Relaxed crystal structures

AgMgGaSe3 (C222), relaxed in HSE06:
{"group": "C222", "cell": {"a": 17.027, "b": 5.865, "c": 6.135}, "sites": [["Mg", "2a", 0, 0, 0], ["Mg", "2c", 0.5, 0, 0.5], ["Ag", "4e", 0.3322, 0, 0], ["Ga", "4f", 0.1682, 0, 0.5], ["Se", "8l", 0.0862, 0.2329, 0.2624], ["Se", "4k", 0.25, 0.25, 0.7204]]}
